Relaxed structures from a DFT study of these cases:
- Ge in place of one Al atom in the top plane of the Al(111) surface
- Ge in place of one Al atom 2.4 Å below the Al(111) surface
- Ge in place of one Al atom 4.7 Å below the Al(111) surface

They can include metastable forms, forms that only their symmetry keeps from distorting, and reference structures, such as a clean host or a free molecule. Many lattices were held, and may come from another functional. Learned potentials proposed many of the starting structures, and made any amorphous part.

A slab (41 Al and 1 Ge atoms), relaxed in rev-vdW-DF2 with the first 14 atoms held:
42
Lattice="7.553 0 0 -3.7765 6.5411 0 0 0 25.2" pbc="T T F"
Al 4.316 0.623 5.5
Al -0.54 1.557 5.5
Al 2.158 2.492 5.5
Al 4.856 3.426 5.5
Al 0 4.361 5.5
Al 2.697 5.295 5.5
Al -2.158 6.23 5.5
Al 5.935 0.311 7.831
Al 1.079 1.246 7.831
Al 3.776 2.18 7.831
Al -1.079 3.115 7.831
Al 1.618 4.049 7.831
Al 4.316 4.984 7.831
Al -0.54 5.918 7.831
Al -0.001 0 10.131
Al 2.696 0.933 10.132
Al 5.396 1.87 10.132
Al 0.535 2.802 10.134
Al 3.235 3.739 10.133
Al -1.618 4.677 10.134
Al 1.081 5.603 10.134
Al 4.316 0.623 12.512
Al -0.54 1.554 12.512
Al 2.154 2.49 12.514
Al 4.853 3.428 12.513
Al -0.002 4.36 12.529
Al 2.697 5.299 12.512
Al -2.163 6.23 12.512
Al 5.934 0.307 14.838
Al 1.071 1.248 14.838
Al 3.775 2.181 14.831
Al -1.076 3.103 14.83
Al 1.624 4.061 14.83
Al 4.318 4.988 14.837
Al -0.556 5.921 14.83
Al 2.699 0.949 17.193
Al 5.377 1.87 17.193
Al 0.556 2.836 17.185
Al 3.241 3.728 17.193
Al -1.605 4.642 17.184
Al 1.038 5.61 17.184
Ge 7.549 0.001 17.258

A slab (41 Al and 1 Ge atoms), relaxed in rev-vdW-DF2 with the first 14 atoms held:
42
Lattice="7.553 0 0 -3.7765 6.5411 0 0 0 25.2" pbc="T T F"
Al 4.316 0.623 5.5
Al -0.54 1.557 5.5
Al 2.158 2.492 5.5
Al 4.856 3.426 5.5
Al 0 4.361 5.5
Al 2.697 5.295 5.5
Al -2.158 6.23 5.5
Al 5.935 0.311 7.831
Al 1.079 1.246 7.831
Al 3.776 2.18 7.831
Al -1.079 3.115 7.831
Al 1.618 4.049 7.831
Al 4.316 4.984 7.831
Al -0.54 5.918 7.831
Al 0.002 0.002 10.126
Al 2.697 0.932 10.13
Al 5.394 1.871 10.145
Al 0.54 2.805 10.126
Al 3.235 3.737 10.126
Al -1.621 4.674 10.13
Al 1.079 5.608 10.125
Al 4.321 0.609 12.535
Al -0.534 1.568 12.534
Al 2.169 2.488 12.523
Al 4.843 3.426 12.536
Al -0.011 4.355 12.521
Al 2.699 5.309 12.52
Al -2.159 6.232 12.529
Al 1.074 1.239 14.847
Ge 1.617 4.051 14.826
Al 4.324 4.987 14.846
Al -0.547 5.925 14.846
Al 5.931 0.322 14.857
Al 3.786 2.176 14.857
Al -1.091 3.106 14.857
Al 2.692 0.94 17.219
Al 5.394 1.866 17.245
Al 0.542 2.785 17.235
Al 3.246 3.744 17.234
Al -1.608 4.666 17.218
Al 1.062 5.608 17.235
Al 3.768 6.526 17.222

A slab (41 Al and 1 Ge atoms), relaxed in rev-vdW-DF2 with the first 14 atoms held:
42
Lattice="7.553 0 0 -3.7765 6.5411 0 0 0 25.2" pbc="T T F"
Al 4.316 0.623 5.5
Al -0.54 1.557 5.5
Al 2.158 2.492 5.5
Al 4.856 3.426 5.5
Al 0 4.361 5.5
Al 2.697 5.295 5.5
Al -2.158 6.23 5.5
Al 5.935 0.311 7.831
Al 1.079 1.246 7.831
Al 3.776 2.18 7.831
Al -1.079 3.115 7.831
Al 1.618 4.049 7.831
Al 4.316 4.984 7.831
Al -0.54 5.918 7.831
Al 7.539 0.002 10.141
Al 2.693 0.929 10.128
Al 5.395 1.876 10.129
Al 0.541 2.803 10.125
Al 3.241 3.723 10.144
Al -1.608 4.68 10.143
Al 1.085 5.604 10.129
Al -0.516 1.561 12.52
Al 2.149 2.505 12.521
Al 4.866 3.436 12.525
Al 0 4.342 12.521
Al 2.712 5.284 12.524
Al -2.165 6.226 12.523
Ge 4.322 0.622 12.614
Al 1.1 1.245 14.832
Al -1.082 3.098 14.835
Al 1.615 4.059 14.834
Al 4.322 4.982 14.836
Al 5.971 0.313 14.857
Al 3.763 2.203 14.856
Al -0.545 5.886 14.858
Al 2.709 0.931 17.21
Al 5.399 1.864 17.211
Al 3.244 3.744 17.249
Al -1.616 4.666 17.25
Al 1.086 5.609 17.211
Al -3.761 6.536 17.249
Al 0.547 2.801 17.251
